Relaxed structures from a DFT study of interstitial F in amorphous In-Ga-Zn oxide (In:Ga:Zn = 2:3:1)

They can include metastable forms and reference structures, such as a clean host or a free molecule. Learned potentials proposed many of the starting structures, and made any amorphous part.

A periodic cell (FGa36In24O102Zn12, charge -1), relaxed in r2SCAN:
175
Lattice="13.1329 0 0 0 13.1329 0 0 0 13.1329" pbc="T T T"
O 3.918 2.007 0.283
O 9.606 3.778 0.313
Ga 5.034 9.32 0.342
Ga 10.003 1.918 0.512
O 12.486 9.087 0.464
Ga 3.972 12.328 0.533
O 0.459 0.012 0.639
In 7.458 3.687 0.569
In 7.52 7.18 0.569
O 10.268 11.594 0.589
Ga 7.132 0.046 0.84
O 11.841 5.298 0.904
Ga 12.825 1.61 0.952
O 3.64 5.163 0.983
In 8.33 10.358 0.965
O 8.224 1.54 1.249
Zn 2.706 6.837 1.165
In 12.587 7.249 1.19
O 4.812 10.938 1.337
O 6.558 8.907 1.359
O 1.988 10.619 1.391
O 0.898 2.898 1.584
O 9.328 6.721 1.568
Ga 10.028 4.985 1.75
O 3.819 8.395 1.664
O 11.174 1.004 1.753
O 5.836 3.225 1.898
O 3.31 0.062 2.017
Ga 4.413 1.658 2.023
O 7.476 11.847 2.078
Ga 11.032 12.241 2.137
O 1.019 6.274 2.226
O 6.169 6.354 2.161
In 1.31 12.355 2.423
O 5.933 0.662 2.452
Zn 13.018 4.525 2.462
O 8.341 4.275 2.552
Ga 2.907 9.697 2.672
O 9.355 9.835 2.724
In 4.58 4.719 2.804
O 12.507 11.276 2.762
Zn 5.419 8.026 2.896
Zn 9.855 8.033 3.004
In 7.251 2.249 3.207
O 3.493 2.797 3.162
O 11.867 8.029 3.218
In 5.629 11.719 3.186
O 11.108 4.859 3.309
Ga 1.708 2.428 3.495
O 1.442 8.835 3.526
O 9.866 12.419 3.591
O 0.828 0.856 3.667
In 7.543 5.878 3.707
Ga 1.672 6.996 3.822
Ga 12.817 9.678 3.771
O 3.379 6.301 3.857
O 4.162 10.224 3.876
O 0.909 3.953 4.028
Ga 8.814 10.888 4.128
O 8.884 2.115 4.381
O 1.878 11.7 4.442
O 5.797 4.933 4.459
Zn 11.848 6.52 4.494
O 8.824 7.312 4.453
O 6.982 10.656 4.518
Ga 10.115 0.815 4.583
O 11.467 2.134 4.835
O 5.735 7.873 4.806
In 10.162 3.813 4.946
O 4.733 12.604 4.911
O 6.104 2.395 5.013
O 0.576 6.436 5.153
Ga 1.398 0.105 5.427
Ga 3.459 11.326 5.385
O 8.289 4.747 5.508
O 12.593 10.058 5.508
In 4.489 1.353 5.621
O 2.434 1.705 5.612
In 4.572 6.229 5.623
Ga 5.985 9.513 5.604
Ga 1.024 4.72 5.672
O 9.665 10.565 5.737
Ga 6.705 3.843 6.025
O 11.057 5.602 5.954
Zn 9.273 6.418 6.119
O 10.419 0.178 6.287
In 11.528 11.556 6.332
O 4.369 10.052 6.446
O 13.071 0.239 6.529
O 2.651 4.496 6.54
Ga 11.633 1.716 6.636
Zn 8.854 9.252 6.723
O 0.08 3.565 6.834
O 2.573 12.25 6.913
O 5.646 5.038 6.986
O 3.442 7.166 7.074
O 10.381 3.33 7.152
O 6.975 9.342 7.164
Zn 1.877 2.702 7.254
O 7.404 2.64 7.449
O 9.406 7.68 7.516
Ga 3.604 8.887 7.604
O 4.742 1.293 7.7
In 11.902 4.866 7.817
O 0.486 6.25 8.017
O 1.846 9.233 8.044
Zn 1.43 11.103 8.052
Ga 8.904 3.398 8.23
In 2.566 5.651 8.32
O 12.593 11.487 8.33
O 11.785 1.499 8.408
Ga 13.07 0.213 8.596
O 8.254 5.09 8.568
O 1.494 1.395 8.72
Ga 6.194 1.883 8.668
Ga 0.748 7.933 8.719
In 3.42 0.193 8.896
In 6.203 5.494 8.901
Ga 6.571 8.989 8.918
Ga 8.979 6.725 9.019
O 4.716 8.922 9.097
O 10.791 5.882 9.193
O 2.37 3.784 9.362
O 7.139 7.309 9.416
O 5.775 3.518 9.477
O 12.447 8.662 9.575
O 4.279 5.88 9.653
O 4.736 11.872 9.773
O 2.057 11.957 9.767
O 6.952 0.702 9.932
O 9.241 2.721 9.913
F 9.957 12.949 9.899
O 1.891 7.041 10.05
O 7.549 10.12 10.034
Zn 12.14 10.643 10.044
Ga 1.027 2.658 10.131
Ga 4.062 3.591 10.123
O 12.46 3.466 10.197
Ga 11.412 7.28 10.204
O 4.143 1.681 10.442
In 11.07 1.676 10.367
O 9.66 7.775 10.438
O 12.686 0.332 10.466
In 3.87 7.803 10.652
Ga 3.487 10.977 10.828
Ga 8.079 1.738 10.957
Ga 8.943 9.353 11.008
In 6.402 11.749 10.981
O 10.403 10.501 11.109
O 2.595 9.412 11.177
Ga 1.056 6.458 11.575
O 12.322 6.473 11.566
O 0 10.992 11.732
Zn 9.664 12.271 11.749
In 1.064 12.932 11.736
O 1.508 1.969 11.751
O 4.118 4.159 11.848
O 5.1 10.167 11.833
O 9.546 1.136 11.997
Ga 5.081 1.679 12.018
O 6.794 2.453 12.096
In 12.16 4.358 12.138
O 1.13 4.749 12.188
O 2.902 12.076 12.247
O 4.757 7.37 12.458
O 7.849 11.971 12.487
O 6.792 5.444 12.735
Ga 4.934 5.539 12.744
O 8.505 8.838 12.707
O 5.548 0.009 12.807
O 11.771 2.391 12.764
In 1.259 9.676 12.782
Zn 11.516 10.463 12.807
O 1.478 7.54 12.984
In 2.423 3.401 13.088

A periodic cell (FGa36In24O102Zn12, charge -1), relaxed in HSE06:
175
Lattice="13.1329 0 0 0 13.1329 0 0 0 13.1329" pbc="T T T"
O 3.958 2.047 0.277
O 9.596 3.773 0.324
O 12.482 9.057 0.424
Ga 5.027 9.327 0.35
Ga 10.002 1.918 0.515
Ga 3.977 12.331 0.528
O 0.46 0.011 0.644
In 7.46 3.689 0.578
In 7.526 7.183 0.58
O 10.265 11.573 0.602
Ga 7.131 0.046 0.838
O 11.847 5.319 0.902
Ga 12.818 1.599 0.969
O 3.662 5.172 0.991
In 8.332 10.359 0.973
O 8.218 1.534 1.244
Zn 2.71 6.838 1.156
In 12.598 7.255 1.207
O 6.556 8.909 1.343
O 1.966 10.606 1.395
O 4.788 10.94 1.353
O 9.335 6.72 1.545
O 0.902 2.891 1.577
Ga 10.032 4.988 1.741
O 3.822 8.399 1.667
O 11.166 0.983 1.751
O 5.857 3.233 1.917
O 3.296 0.084 1.986
Ga 4.417 1.661 2.016
O 7.451 11.838 2.058
Ga 11.022 12.231 2.147
O 1.023 6.292 2.236
O 6.188 6.369 2.169
In 1.313 12.354 2.42
O 5.926 0.663 2.461
O 8.354 4.272 2.549
Zn 13.024 4.531 2.455
Ga 2.91 9.702 2.669
O 9.33 9.835 2.74
In 4.581 4.718 2.808
O 12.505 11.272 2.759
Zn 5.437 8.035 2.896
Zn 9.851 8.032 2.986
O 3.486 2.813 3.124
In 7.237 2.237 3.213
O 11.869 8.038 3.21
In 5.631 11.717 3.189
O 11.106 4.845 3.299
Ga 1.707 2.436 3.429
O 1.45 8.838 3.54
O 9.859 12.414 3.603
O 0.854 0.862 3.657
In 7.546 5.848 3.693
Ga 1.683 7.001 3.833
Ga 12.826 9.684 3.774
O 3.382 6.297 3.874
O 4.159 10.234 3.873
O 0.915 3.941 4.016
Ga 8.822 10.881 4.156
O 8.864 2.104 4.378
O 8.815 7.283 4.411
O 1.886 11.715 4.433
O 5.794 4.947 4.451
Zn 11.861 6.505 4.468
O 6.986 10.675 4.532
Ga 10.094 0.81 4.597
O 11.436 2.134 4.834
O 5.736 7.905 4.814
In 10.146 3.81 4.936
O 4.742 12.593 4.913
O 6.081 2.407 5.016
O 0.578 6.412 5.142
Ga 1.413 0.118 5.421
Ga 3.457 11.326 5.383
O 8.286 4.736 5.502
O 12.582 10.077 5.501
O 2.472 1.684 5.631
In 4.603 6.264 5.614
Ga 5.981 9.538 5.617
In 4.511 1.321 5.655
Ga 1.038 4.699 5.656
O 9.671 10.574 5.766
O 11.035 5.609 5.924
Ga 6.701 3.846 6.025
Zn 9.262 6.438 6.088
O 10.434 0.175 6.289
In 11.54 11.566 6.343
O 4.35 10.037 6.44
O 13.082 0.25 6.521
Ga 11.639 1.724 6.629
O 2.632 4.473 6.563
O 0.062 3.57 6.815
Zn 8.838 9.3 6.785
O 2.578 12.239 6.909
O 5.667 5.068 6.968
O 10.378 3.342 7.146
O 3.442 7.153 7.063
Zn 1.865 2.688 7.245
O 6.956 9.39 7.188
O 7.399 2.651 7.455
O 9.36 7.681 7.503
Ga 3.596 8.87 7.601
O 4.765 1.254 7.72
In 11.893 4.904 7.753
O 0.491 6.25 8.014
O 1.844 9.218 8.048
Zn 1.446 11.097 8.054
Ga 8.906 3.405 8.228
In 2.559 5.641 8.314
O 12.606 11.5 8.332
O 11.796 1.502 8.398
Ga 13.082 0.222 8.59
O 8.24 5.079 8.607
O 1.508 1.391 8.722
Ga 6.201 1.885 8.678
Ga 0.746 7.925 8.724
In 3.433 0.185 8.912
In 6.187 5.492 8.892
Ga 6.552 8.986 8.929
Ga 8.963 6.722 9.007
O 10.79 5.894 9.14
O 4.699 8.914 9.101
O 2.355 3.788 9.387
O 7.122 7.303 9.394
O 5.744 3.524 9.453
O 4.266 5.895 9.626
O 12.437 8.643 9.571
O 4.745 11.875 9.799
O 2.077 11.954 9.766
O 6.96 0.717 9.946
O 9.25 2.706 9.899
F 9.979 12.939 9.901
Zn 12.138 10.627 10.039
Ga 1.026 2.634 10.141
Ga 4.047 3.587 10.129
O 1.878 7.038 10.058
O 7.541 10.098 10.053
Ga 11.403 7.257 10.19
In 11.075 1.677 10.344
O 12.462 3.427 10.251
O 9.653 7.759 10.43
O 12.715 0.367 10.462
O 4.153 1.684 10.451
In 3.847 7.792 10.644
Ga 3.488 10.98 10.843
Ga 8.095 1.745 10.962
Ga 8.945 9.335 11.018
In 6.406 11.731 10.99
O 10.396 10.49 11.108
O 2.606 9.414 11.199
O 12.321 6.431 11.528
Ga 1.046 6.45 11.579
O 0.002 10.993 11.73
In 1.06 12.93 11.747
O 1.529 1.962 11.759
O 4.105 4.195 11.836
Zn 9.66 12.267 11.751
O 5.098 10.191 11.857
O 9.567 1.141 11.991
Ga 5.105 1.677 12.014
O 6.809 2.467 12.095
In 12.185 4.344 12.16
O 1.136 4.755 12.226
O 2.896 12.083 12.251
O 4.739 7.372 12.441
O 7.847 11.977 12.48
Ga 4.937 5.551 12.745
O 8.508 8.841 12.72
O 5.551 0.016 12.818
O 11.77 2.41 12.816
O 6.79 5.451 12.762
In 1.251 9.671 12.779
Zn 11.512 10.453 12.802
O 1.47 7.537 12.98
In 2.439 3.397 13.071
